Relaxed structures: CaZrO3/Ca0.5Pb0.5SnO3 on Ca0.5Pb0.5SnO3(001)

Each layer is strained to the substrate's lattice, and an alloy is one ordered cell. In a superlattice, the layers' middles were held while the interfaces relaxed.

Bulk CaZrO3, strained in its (001) plane, started from a⁻a⁻c⁺ tilts (CaZrO3), relaxed in r2SCAN:
{"group": "Pnma", "cell": {"a": 5.676, "b": 8.014, "c": 5.676}, "sites": [["Ca", "4c", 0.046, 0.75, 0.4892], ["O", "4c", 0.0405, 0.25, 0.1065], ["O", "8d", 0.1994, 0.0565, 0.6991], ["Zr", "4a", 0, 0, 0]]}

Bulk CaZrO3, strained in its (001) plane, started from a⁻a⁻c⁻ tilts (CaZrO3), relaxed in r2SCAN:
{"group": "C2/c", "cell": {"a": 9.889, "b": 5.676, "c": 5.676, "beta": 124.82}, "sites": [["Ca", "4e", 0, 0.2435, 0.75], ["O", "4e", 0, 0.1613, 0.25], ["O", "8f", 0.2074, 0.4422, 0.7654], ["Zr", "4d", 0.25, 0.25, 0.5]]}

A superlattice of the two layers (18 Ca, 72 O, 6 Pb, 11 Sn and 13 Zr atoms), relaxed in r2SCAN:
120
Lattice="5.676 0 0 0 5.676 0 0 0 48.1295" pbc="T T T"
O 4.498 3.997 0.286
O 3.931 1.069 0.386
Pb 5.622 2.715 1.991
O 2.449 3.03 2.023
O 0.548 5.673 1.994
Ca 2.892 5.437 2.067
O 4.004 1.164 3.644
O 4.451 4.077 3.652
Sn 0.009 0.001 4.011
Sn 2.841 2.836 4.021
O 1.244 1.59 4.378
O 1.695 4.519 4.398
Ca 2.787 0.227 6.027
O 3.258 2.625 6.026
Pb 0.059 2.967 6.023
O 5.143 5.657 6.023
O 1.682 4.51 7.647
O 1.234 1.597 7.68
Sn 0 0 8.031
Sn 2.838 2.838 8.031
O 3.994 1.166 8.415
O 4.442 4.079 8.382
O 0.537 0.011 10.039
Pb 5.619 2.709 10.039
O 2.424 3.055 10.039
Ca 2.893 5.45 10.039
O 3.994 1.166 11.662
O 4.442 4.079 11.696
Sn 0 0 12.046
Sn 2.838 2.838 12.046
O 1.234 1.597 12.397
O 1.682 4.51 12.43
Ca 2.783 0.226 14.054
O 3.252 2.621 14.054
Pb 0.057 2.967 14.054
O 5.139 5.665 14.054
O 1.232 1.595 15.705
O 1.682 4.51 15.675
Sn 2.836 2.835 16.055
Sn 5.675 5.674 16.055
O 3.992 1.163 16.436
O 4.441 4.076 16.407
O 0.535 0.014 18.058
Pb 5.615 2.704 18.057
O 2.414 3.047 18.056
Ca 2.888 5.442 18.05
O 3.979 1.154 19.672
O 4.429 4.08 19.701
Sn 2.835 2.835 20.06
Sn 5.668 5.666 20.058
O 1.225 1.594 20.425
O 1.677 4.508 20.431
Ca 2.811 0.226 21.988
O 5.162 0.03 22.061
O 3.225 2.625 22.063
Pb 0.049 2.919 22.073
O 1.812 4.654 23.709
O 1.123 1.752 23.836
Zr 2.843 2.86 24.14
Zr 0.034 5.653 24.114
O 4.02 1.193 24.538
O 4.545 4.015 24.578
O 0.603 0.21 26.112
Ca 5.634 2.559 26.1
O 2.245 3.097 26.113
Ca 2.906 5.447 26.07
O 3.973 1.133 27.645
O 4.563 3.959 27.662
Zr 2.852 2.848 28.113
Zr 0.002 5.673 28.11
O 1.143 1.701 28.55
O 1.706 4.537 28.577
Ca 2.775 0.265 30.106
O 3.452 2.605 30.106
Ca 0.07 3.101 30.097
O 5.066 5.448 30.106
O 1.13 1.706 31.649
O 1.708 4.544 31.649
Zr 0 0 32.102
Zr 2.838 2.838 32.102
O 3.968 1.132 32.555
O 4.546 3.97 32.555
O 0.605 0.23 34.105
Ca 5.615 2.577 34.105
O 2.233 3.068 34.105
Ca 2.899 5.415 34.105
O 3.968 1.132 35.656
O 4.546 3.97 35.656
Zr 0 0 36.109
Zr 2.838 2.838 36.109
O 1.13 1.706 36.562
O 1.708 4.544 36.562
Ca 2.777 0.261 38.112
O 3.443 2.608 38.112
Ca 0.061 3.099 38.112
O 5.071 5.446 38.112
O 1.131 1.704 39.659
O 1.704 4.542 39.66
Zr 5.674 0.001 40.116
Zr 2.835 2.838 40.112
O 3.967 1.133 40.567
O 4.54 3.973 40.575
O 0.605 0.231 42.119
Ca 5.602 2.578 42.129
O 2.224 3.069 42.115
Ca 2.899 5.412 42.119
O 3.966 1.139 43.655
O 4.535 3.975 43.688
Zr 5.675 0.005 44.12
Zr 2.819 2.829 44.109
O 1.104 1.728 44.563
O 1.713 4.556 44.568
O 3.412 2.589 46.117
Ca 0.033 3.106 46.138
O 5.083 5.473 46.124
Ca 2.77 0.222 46.16
O 1.132 1.632 47.683
O 1.618 4.47 47.686
Zr 2.824 2.811 48.091
Sn 5.648 5.674 48.107
